Relaxed structures from a DFT study of C on B's site at the coherent twin boundary on (111) in BN (F-43m)

They can include metastable forms and reference structures, such as a clean host or a free molecule. Learned potentials proposed many of the starting structures, and made any amorphous part.

A guest at one site (B191CN192, charge +1), relaxed in r2SCAN:
384
Lattice="7.6573 -4.4209 0 0 8.8419 0 0 0 33.382" pbc="T T T"
N 3.829 -2.211 1.549
N 6.381 -2.211 1.549
N 2.552 -0.001 1.548
N 5.105 -0.001 1.549
N 1.276 2.21 1.548
N 3.829 2.21 1.548
N 6.381 2.21 1.549
N 0 4.421 1.549
N 2.552 4.421 1.549
N 5.105 4.421 1.549
N 1.276 6.631 1.549
N -0.001 8.841 1.549
B 5.105 -2.948 2.061
B 3.829 -0.738 2.06
B 6.382 -0.738 2.061
B -0.001 1.473 2.06
B 2.552 1.473 2.058
B 5.106 1.473 2.06
B 1.276 3.684 2.06
B 3.829 3.684 2.06
B 6.38 3.683 2.061
B 0 5.894 2.061
B 2.552 5.895 2.061
B 1.276 8.104 2.06
N 5.105 -2.948 3.637
N 1.276 -0.737 3.636
N 3.829 -0.737 3.636
N 6.383 -0.738 3.639
N 0 1.473 3.636
N 2.552 1.473 3.633
N 5.105 1.473 3.636
N 1.277 3.684 3.636
N 3.828 3.684 3.636
N 6.379 3.682 3.639
N 0 5.894 3.637
N 2.552 5.897 3.639
B 2.552 -1.471 4.148
B 5.107 -1.475 4.149
B 1.275 0.736 4.14
B 3.83 0.736 4.14
B 6.383 0.735 4.149
B 0.003 2.945 4.148
B 2.552 2.948 4.14
B 5.102 2.945 4.148
B 7.655 2.946 4.149
B 1.276 5.16 4.149
B 3.828 5.16 4.149
B 6.379 5.156 4.149
N 2.552 -1.464 5.733
N 5.108 -1.474 5.725
N 1.277 0.737 5.72
N 3.828 0.737 5.72
N 6.383 0.734 5.725
N 0.009 2.942 5.733
N 2.552 2.947 5.72
N 5.096 2.942 5.733
N 7.654 2.947 5.725
N 1.278 5.16 5.725
N 3.827 5.16 5.725
N 6.379 5.155 5.725
B 3.831 -2.206 6.239
B 6.384 -2.215 6.239
B 2.552 0.013 6.218
B 5.111 -0.004 6.236
B 1.287 2.204 6.218
B 3.818 2.204 6.218
B 6.378 2.206 6.239
B 0.005 4.42 6.239
B 2.552 4.427 6.236
B 5.1 4.42 6.239
B 7.652 4.417 6.236
B 1.274 6.636 6.239
N 3.826 -2.198 7.808
N 6.394 -2.215 7.808
N 5.11 -0.003 7.809
N 2.552 0.053 7.823
N 1.323 2.183 7.823
N 3.782 2.183 7.823
N 6.368 2.206 7.808
N 0.01 4.412 7.808
N 2.552 4.426 7.809
N 5.095 4.412 7.808
N 7.652 4.418 7.809
N 1.279 6.644 7.808
B 7.65 -2.967 8.345
B 5.105 -2.948 8.338
B 3.849 -0.734 8.345
B 6.39 -0.742 8.337
C 2.552 1.473 8.327
B 5.113 1.454 8.345
B 1.289 3.7 8.345
B 3.816 3.7 8.345
B 6.372 3.679 8.337
B 0 5.894 8.338
B 2.552 5.905 8.337
B 1.255 8.108 8.345
N 2.552 1.473 9.848
N 5.105 -2.948 9.906
N 7.656 -2.949 9.905
N 3.831 -0.738 9.905
N 6.382 -0.738 9.907
N 5.106 1.471 9.905
N 1.277 3.686 9.905
N 3.828 3.686 9.905
N 6.38 3.683 9.907
N 0 5.894 9.906
N 2.552 5.895 9.907
N 1.274 8.104 9.905
B 6.377 -2.209 10.438
B 2.552 -0.022 10.425
B 5.108 -0.002 10.441
B 7.654 0.003 10.438
B 1.258 2.221 10.425
B 3.847 2.221 10.425
B 6.385 2.212 10.438
B 2.552 4.425 10.441
B 5.108 4.424 10.438
B 7.654 4.419 10.441
B 1.275 6.627 10.438
B 3.83 6.626 10.438
N 3.829 -2.21 11.987
N 6.381 -2.211 11.987
N 2.552 0.005 11.973
N 5.105 -0.001 11.988
N 1.281 2.207 11.973
N 3.824 2.207 11.973
N 6.381 2.21 11.987
N 0 4.421 11.987
N 2.552 4.421 11.988
N 5.104 4.421 11.987
N 1.276 6.631 11.987
N -0.001 8.841 11.988
B 6.381 -3.684 12.518
B 5.105 -1.474 12.518
B 7.656 -1.473 12.513
B 1.275 0.736 12.511
B 3.83 0.736 12.511
B 6.382 0.737 12.518
B 2.552 2.948 12.511
B 5.106 2.948 12.513
B 1.276 5.158 12.518
B 3.829 5.158 12.518
B 0 7.367 12.518
B 2.552 7.366 12.513
N 6.381 -3.685 14.068
N 2.552 -1.472 14.064
N 5.105 -1.474 14.068
N 1.277 0.737 14.063
N 3.828 0.737 14.063
N 6.381 0.736 14.068
N 0.002 2.946 14.064
N 2.552 2.946 14.063
N 5.103 2.946 14.064
N 1.276 5.158 14.068
N 3.829 5.158 14.068
N 0 7.368 14.068
B 5.105 -2.948 14.597
B 1.276 -0.737 14.594
B 3.829 -0.737 14.594
B 6.382 -0.737 14.595
B 0 1.473 14.594
B 2.552 1.473 14.593
B 5.105 1.473 14.594
B 1.277 3.684 14.594
B 3.828 3.684 14.594
B 6.381 3.684 14.595
B 0 5.894 14.597
B 2.552 5.895 14.595
N 5.105 -2.948 16.149
N 1.276 -0.737 16.148
N 3.829 -0.737 16.148
N 6.382 -0.737 16.148
N 0 1.473 16.148
N 2.552 1.473 16.147
N 5.104 1.473 16.148
N 1.277 3.684 16.148
N 3.828 3.684 16.148
N 6.38 3.683 16.148
N 0 5.894 16.149
N 2.552 5.895 16.148
B 3.829 -2.21 16.676
B 6.381 -2.211 16.676
B 0 0 16.675
B 2.552 0 16.675
B 5.105 0 16.675
B 1.276 2.21 16.675
B 3.828 2.21 16.675
B 6.381 2.21 16.676
B 0 4.42 16.676
B 2.552 4.421 16.675
B 5.105 4.42 16.676
B 1.276 6.631 16.676
N 3.829 -2.211 18.231
N 6.381 -2.211 18.231
N 0 0 18.23
N 2.552 0 18.23
N 5.105 0 18.23
N 1.276 2.21 18.23
N 3.829 2.21 18.23
N 6.381 2.21 18.231
N 0 4.421 18.231
N 2.552 4.421 18.23
N 5.105 4.421 18.231
N 1.276 6.631 18.231
B 6.381 -3.684 18.756
B 2.552 -1.474 18.756
B 5.105 -1.474 18.756
B 1.276 0.737 18.756
B 3.829 0.737 18.756
B 6.381 0.736 18.756
B 0 2.947 18.756
B 2.552 2.947 18.756
B 5.105 2.947 18.756
B 1.276 5.158 18.756
B 3.829 5.158 18.756
B 0 7.368 18.756
N 6.381 -3.684 20.314
N 2.552 -1.474 20.314
N 5.105 -1.474 20.314
N 1.276 0.737 20.314
N 3.829 0.737 20.314
N 6.381 0.737 20.314
N 0 2.947 20.314
N 2.552 2.947 20.314
N 5.105 2.947 20.314
N 1.276 5.158 20.314
N 3.829 5.158 20.314
N 0 7.368 20.314
B 5.105 -2.948 20.838
B 1.276 -0.737 20.838
B 3.829 -0.737 20.838
B 6.381 -0.737 20.838
B 0 1.473 20.838
B 2.552 1.473 20.838
B 5.105 1.473 20.838
B 1.276 3.684 20.838
B 3.829 3.684 20.838
B 6.381 3.684 20.838
B 0 5.894 20.838
B 2.552 5.894 20.838
N 5.105 -2.948 22.398
N 1.276 -0.737 22.398
N 3.829 -0.737 22.398
N 6.381 -0.737 22.398
N 0 1.473 22.398
N 2.552 1.473 22.398
N 5.105 1.473 22.398
N 1.276 3.684 22.398
N 3.829 3.684 22.398
N 6.381 3.684 22.398
N 0 5.894 22.398
N 2.552 5.894 22.398
B 3.829 -2.211 22.92
B 6.381 -2.211 22.92
B 0 0 22.92
B 2.552 0 22.92
B 5.105 0 22.92
B 1.276 2.21 22.92
B 3.829 2.21 22.92
B 6.381 2.21 22.92
B 0 4.421 22.92
B 2.552 4.421 22.92
B 5.105 4.421 22.92
B 1.276 6.631 22.92
N 3.829 -2.211 24.481
N 6.381 -2.211 24.481
N 0 0 24.481
N 2.552 0 24.481
N 5.105 0 24.481
N 1.276 2.21 24.481
N 3.829 2.21 24.481
N 6.381 2.21 24.481
N 0 4.421 24.481
N 2.552 4.421 24.481
N 5.105 4.421 24.481
N 1.276 6.631 24.481
B 6.381 -3.684 25.006
B 2.552 -1.474 25.006
B 5.105 -1.474 25.006
B 1.276 0.737 25.006
B 3.829 0.737 25.006
B 6.381 0.737 25.006
B 0 2.947 25.006
B 2.552 2.947 25.006
B 5.105 2.947 25.006
B 1.276 5.158 25.006
B 3.829 5.158 25.006
B 0 7.368 25.006
N 6.381 -3.684 26.583
N 2.552 -1.474 26.583
N 5.105 -1.474 26.583
N 1.276 0.737 26.583
N 3.829 0.737 26.583
N 6.381 0.737 26.583
N 0 2.947 26.583
N 2.552 2.947 26.583
N 5.105 2.947 26.583
N 1.276 5.157 26.583
N 3.829 5.157 26.583
N 0 7.368 26.583
B 3.829 -2.211 27.104
B 6.381 -2.211 27.104
B 0 0 27.104
B 2.552 0 27.104
B 5.105 0 27.104
B 1.276 2.21 27.104
B 3.829 2.21 27.104
B 6.381 2.21 27.104
B 0 4.421 27.104
B 2.552 4.421 27.104
B 5.105 4.421 27.104
B 1.276 6.631 27.104
N 3.829 -2.211 28.67
N 6.381 -2.211 28.67
N 0 0 28.67
N 2.552 0 28.67
N 5.105 0 28.67
N 1.276 2.21 28.67
N 3.829 2.21 28.67
N 6.381 2.21 28.67
N 0 4.421 28.67
N 2.552 4.421 28.67
N 5.105 4.421 28.67
N 1.276 6.631 28.67
B 5.105 -2.948 29.187
B 1.276 -0.737 29.187
B 3.829 -0.737 29.187
B 6.381 -0.737 29.187
B 0 1.473 29.187
B 2.552 1.473 29.187
B 5.105 1.473 29.187
B 1.276 3.684 29.187
B 3.829 3.684 29.187
B 6.381 3.684 29.187
B 0 5.894 29.187
B 2.552 5.894 29.187
N 5.105 -2.948 30.756
N 1.276 -0.737 30.756
N 3.829 -0.737 30.756
N 6.381 -0.737 30.756
N 0 1.473 30.756
N 2.552 1.473 30.756
N 5.105 1.473 30.756
N 1.276 3.684 30.756
N 3.829 3.684 30.756
N 6.381 3.684 30.756
N 0 5.894 30.756
N 2.552 5.894 30.756
B 6.381 -3.684 31.272
B 2.552 -1.474 31.271
B 5.105 -1.474 31.272
B 1.276 0.736 31.272
B 3.829 0.736 31.272
B 6.381 0.737 31.272
B 0 2.947 31.271
B 2.552 2.947 31.272
B 5.105 2.947 31.271
B 1.276 5.157 31.272
B 3.829 5.157 31.272
B 0 7.368 31.272
N 6.381 -3.684 32.843
N 2.552 -1.474 32.843
N 5.105 -1.474 32.843
N 1.276 0.736 32.843
N 3.829 0.736 32.843
N 6.381 0.737 32.843
N 0 2.947 32.843
N 2.552 2.947 32.843
N 5.105 2.947 32.843
N 1.276 5.157 32.843
N 3.829 5.157 32.843
N 0 7.368 32.843
B 3.829 -2.211 33.357
B 6.381 -2.211 33.357
B 0 0 33.357
B 2.552 -0.001 33.356
B 5.105 0 33.357
B 1.276 2.21 33.356
B 3.829 2.21 33.356
B 6.381 2.21 33.357
B 0 4.421 33.357
B 2.552 4.421 33.357
B 5.105 4.421 33.357
B 1.276 6.631 33.357

A guest at one site (B191CN192, charge +1), relaxed in r2SCAN:
384
Lattice="7.6573 -4.4209 0 0 8.8419 0 0 0 33.382" pbc="T T T"
N 3.829 -2.21 1.546
N 6.381 -2.21 1.546
N 0 0 1.545
N 2.553 0 1.546
N 5.105 0 1.546
N 1.276 2.211 1.546
N 3.829 2.21 1.546
N 6.381 2.21 1.546
N 0 4.421 1.546
N 2.552 4.421 1.546
N 5.105 4.421 1.546
N 1.276 6.631 1.546
B 5.105 -2.947 2.059
B 1.276 -0.737 2.059
B 3.829 -0.737 2.06
B 6.381 -0.737 2.06
B 0 1.474 2.059
B 2.553 1.474 2.059
B 5.105 1.474 2.06
B 1.276 3.684 2.06
B 3.829 3.684 2.06
B 6.381 3.684 2.059
B 0 5.894 2.059
B 2.552 5.894 2.06
N 5.105 -2.947 3.633
N 1.276 -0.737 3.632
N 3.829 -0.737 3.634
N 6.381 -0.737 3.634
N 0 1.474 3.632
N 2.553 1.474 3.633
N 5.105 1.473 3.634
N 1.276 3.684 3.634
N 3.828 3.684 3.634
N 6.381 3.684 3.632
N 0 5.894 3.633
N 2.553 5.894 3.634
B 6.381 -3.684 4.142
B 2.553 -1.474 4.145
B 5.105 -1.474 4.146
B 1.277 0.737 4.142
B 3.829 0.737 4.146
B 6.381 0.737 4.146
B 0 2.948 4.145
B 2.552 2.947 4.146
B 5.105 2.947 4.145
B 1.276 5.158 4.146
B 3.829 5.157 4.146
B 0 7.368 4.142
N 6.381 -3.684 5.718
N 2.552 -1.474 5.722
N 5.106 -1.474 5.723
N 1.276 0.737 5.718
N 3.828 0.736 5.723
N 6.381 0.738 5.723
N 0 2.947 5.722
N 2.552 2.947 5.723
N 5.105 2.947 5.722
N 1.276 5.159 5.723
N 3.829 5.157 5.723
N 0 7.368 5.718
B 3.829 -2.211 6.234
B 6.382 -2.211 6.231
B 0 0 6.218
B 2.552 -0.001 6.231
B 5.105 0 6.235
B 1.276 2.21 6.231
B 3.828 2.21 6.234
B 6.381 2.211 6.231
B 0 4.421 6.234
B 2.552 4.421 6.235
B 5.105 4.42 6.231
B 1.276 6.632 6.231
N 3.829 -2.21 7.809
N 6.384 -2.215 7.812
N 0 0 7.798
N 2.547 -0.001 7.812
N 5.105 0 7.81
N 1.273 2.206 7.812
N 3.829 2.21 7.809
N 6.383 2.215 7.812
N 0 4.421 7.809
N 2.552 4.421 7.81
N 5.11 4.42 7.812
N 1.274 6.636 7.812
B 5.103 -2.946 8.326
B 1.267 -0.731 8.307
B 3.827 -0.737 8.326
B 6.382 -0.739 8.326
B 0 1.463 8.307
B 2.554 1.475 8.326
B 5.106 1.475 8.326
B 1.275 3.682 8.326
B 3.831 3.684 8.326
B 6.391 3.69 8.307
B 0 5.892 8.326
B 2.551 5.896 8.326
N 5.099 -2.944 9.912
N 6.384 -0.751 9.909
N 1.228 -0.709 9.926
N 3.815 -0.733 9.909
N 0 1.417 9.926
N 2.558 1.477 9.912
N 5.115 1.483 9.909
N 1.273 3.67 9.909
N 3.842 3.688 9.909
N 6.43 3.712 9.926
N 0 5.888 9.912
N 2.542 5.904 9.909
B 3.819 -2.205 10.437
B 6.36 -2.213 10.444
C 0 0 10.432
B 2.56 0.019 10.444
B 5.105 0 10.436
B 1.297 2.208 10.444
B 3.838 2.216 10.437
B 6.394 2.194 10.444
B 0 4.41 10.437
B 2.552 4.421 10.436
B 5.097 4.44 10.444
B 1.263 6.615 10.444
N 0 0 11.934
N 3.825 -2.208 11.992
N 6.378 -2.211 11.991
N 2.553 0.003 11.991
N 5.105 0 11.991
N 1.279 2.21 11.991
N 3.832 2.213 11.992
N 6.383 2.208 11.991
N 0 4.416 11.992
N 2.552 4.421 11.991
N 5.104 4.424 11.991
N 1.274 6.629 11.991
B 6.362 -3.673 12.511
B 2.553 -1.474 12.521
B 5.099 -1.47 12.521
B 1.295 0.748 12.511
B 3.834 0.74 12.521
B 6.381 0.73 12.521
B 0 2.949 12.521
B 5.104 2.947 12.521
B 2.558 2.951 12.521
B 1.276 5.151 12.521
B 3.823 5.161 12.521
B 0 7.346 12.511
N 6.386 -3.687 14.058
N 2.552 -1.473 14.07
N 5.104 -1.474 14.071
N 1.271 0.734 14.058
N 3.829 0.737 14.071
N 6.381 0.736 14.071
N 0 2.946 14.07
N 2.553 2.947 14.071
N 5.106 2.948 14.07
N 1.276 5.157 14.071
N 3.828 5.158 14.071
N 0 7.374 14.058
B 5.103 -2.947 14.597
B 1.277 -0.737 14.596
B 3.828 -0.737 14.601
B 6.381 -0.737 14.601
B 0 1.474 14.596
B 2.554 1.474 14.597
B 5.105 1.473 14.601
B 1.276 3.684 14.601
B 3.829 3.684 14.601
B 6.38 3.684 14.596
B 0 5.893 14.597
B 2.552 5.894 14.601
N 5.106 -2.948 16.148
N 1.275 -0.736 16.148
N 0 1.473 16.148
N 2.551 1.473 16.148
N 6.382 3.684 16.148
N 0 5.896 16.149
N 3.828 -0.737 16.152
N 6.381 -0.737 16.152
N 5.105 1.474 16.152
N 1.276 3.684 16.152
N 3.829 3.684 16.152
N 2.552 5.895 16.152
B 3.829 -2.211 16.679
B 6.381 -2.211 16.679
B 0 0 16.678
B 2.552 0 16.679
B 5.105 0 16.68
B 1.276 2.21 16.679
B 3.828 2.21 16.679
B 6.381 2.211 16.679
B 0 4.421 16.679
B 2.552 4.421 16.68
B 5.105 4.421 16.679
B 1.276 6.632 16.679
N 3.829 -2.211 18.232
N 6.381 -2.211 18.232
N 0 0 18.232
N 2.552 0 18.232
N 5.105 0 18.233
N 1.276 2.21 18.232
N 3.828 2.21 18.232
N 6.381 2.211 18.232
N 0 4.421 18.232
N 2.552 4.421 18.233
N 5.105 4.421 18.232
N 1.276 6.632 18.232
B 6.381 -3.684 18.76
B 2.552 -1.474 18.76
B 5.105 -1.474 18.76
B 1.276 0.737 18.76
B 3.828 0.737 18.76
B 6.381 0.737 18.76
B 0 2.947 18.76
B 2.552 2.947 18.76
B 5.105 2.947 18.76
B 1.276 5.158 18.76
B 3.829 5.158 18.76
B 0 7.368 18.76
N 6.381 -3.684 20.315
N 2.552 -1.474 20.315
N 5.105 -1.474 20.315
N 1.276 0.737 20.315
N 3.828 0.737 20.315
N 6.381 0.737 20.315
N 0 2.947 20.315
N 2.552 2.947 20.315
N 5.105 2.947 20.315
N 1.276 5.158 20.315
N 3.829 5.158 20.315
N 0 7.368 20.315
B 5.105 -2.947 20.841
B 1.276 -0.737 20.841
B 3.829 -0.737 20.841
B 6.381 -0.737 20.841
B 0 1.474 20.841
B 2.552 1.473 20.841
B 5.105 1.474 20.841
B 1.276 3.684 20.841
B 3.829 3.684 20.841
B 6.381 3.684 20.841
B 0 5.895 20.841
B 2.552 5.894 20.841
N 5.105 -2.947 22.398
N 1.276 -0.737 22.398
N 3.829 -0.737 22.398
N 6.381 -0.737 22.398
N 0 1.474 22.398
N 2.552 1.474 22.398
N 5.105 1.474 22.398
N 1.276 3.684 22.398
N 3.829 3.684 22.398
N 6.381 3.684 22.398
N 0 5.895 22.398
N 2.552 5.894 22.398
B 3.829 -2.211 22.922
B 6.381 -2.211 22.922
B 0 0 22.922
B 2.552 0 22.922
B 5.105 0 22.922
B 1.276 2.21 22.922
B 3.829 2.21 22.922
B 6.381 2.21 22.922
B 0 4.421 22.922
B 2.552 4.421 22.922
B 5.105 4.421 22.922
B 1.276 6.631 22.922
N 3.829 -2.211 24.482
N 6.381 -2.211 24.482
N 0 0 24.482
N 2.552 0 24.482
N 5.105 0 24.482
N 1.276 2.21 24.482
N 3.829 2.21 24.482
N 6.381 2.21 24.482
N 0 4.421 24.482
N 2.552 4.421 24.482
N 5.105 4.421 24.482
N 1.276 6.631 24.482
B 6.381 -3.684 25.008
B 2.552 -1.474 25.008
B 5.105 -1.474 25.008
B 1.276 0.737 25.008
B 3.829 0.737 25.008
B 6.381 0.737 25.008
B 0 2.947 25.008
B 2.552 2.947 25.008
B 5.105 2.947 25.008
B 1.276 5.158 25.008
B 3.829 5.158 25.008
B 0 7.368 25.008
N 6.381 -3.684 26.583
N 2.552 -1.474 26.583
N 5.105 -1.474 26.583
N 1.276 0.737 26.583
N 3.829 0.737 26.583
N 6.381 0.737 26.583
N 0 2.947 26.583
N 2.552 2.947 26.583
N 5.105 2.947 26.583
N 1.276 5.158 26.583
N 3.829 5.158 26.583
N 0 7.368 26.583
B 3.829 -2.211 27.106
B 6.381 -2.211 27.106
B 0 0 27.106
B 2.552 0 27.106
B 5.105 0 27.106
B 1.276 2.21 27.106
B 3.829 2.21 27.106
B 6.381 2.21 27.106
B 0 4.421 27.106
B 2.552 4.421 27.106
B 5.105 4.421 27.106
B 1.276 6.631 27.106
N 3.829 -2.211 28.669
N 6.381 -2.211 28.669
N 0 0 28.669
N 2.552 0 28.669
N 5.105 0 28.669
N 1.276 2.21 28.669
N 3.829 2.21 28.669
N 6.381 2.21 28.669
N 0 4.421 28.669
N 2.552 4.421 28.669
N 5.105 4.421 28.669
N 1.276 6.631 28.669
B 5.105 -2.947 29.188
B 1.276 -0.737 29.188
B 3.829 -0.737 29.188
B 6.381 -0.737 29.188
B 0 1.474 29.188
B 2.552 1.474 29.188
B 5.105 1.474 29.188
B 1.276 3.684 29.188
B 3.829 3.684 29.188
B 6.381 3.684 29.188
B 0 5.895 29.188
B 2.552 5.895 29.188
N 5.105 -2.947 30.755
N 1.276 -0.737 30.755
N 3.829 -0.737 30.755
N 6.381 -0.737 30.755
N 0 1.474 30.755
N 2.552 1.474 30.755
N 5.105 1.474 30.755
N 1.276 3.684 30.755
N 3.829 3.684 30.755
N 6.381 3.684 30.755
N 0 5.895 30.755
N 2.552 5.895 30.755
B 6.381 -3.684 31.272
B 2.552 -1.474 31.272
B 5.105 -1.474 31.272
B 1.276 0.737 31.272
B 3.829 0.737 31.272
B 6.381 0.737 31.272
B 0 2.947 31.272
B 2.552 2.947 31.272
B 5.105 2.947 31.272
B 1.276 5.158 31.272
B 3.829 5.158 31.272
B 0 7.368 31.272
N 6.381 -3.684 32.841
N 2.552 -1.474 32.841
N 5.105 -1.474 32.841
N 1.276 0.737 32.841
N 3.829 0.737 32.841
N 6.381 0.737 32.841
N 0 2.947 32.841
N 2.552 2.947 32.841
N 5.105 2.947 32.841
N 1.276 5.158 32.841
N 3.829 5.158 32.841
N 0 7.368 32.841
B 3.829 -2.21 33.356
B 6.381 -2.21 33.356
B 0 0 33.356
B 2.553 0 33.356
B 5.105 0 33.356
B 1.276 2.21 33.356
B 3.829 2.21 33.356
B 6.381 2.21 33.356
B 0 4.421 33.356
B 2.552 4.421 33.356
B 5.105 4.421 33.356
B 1.276 6.631 33.356
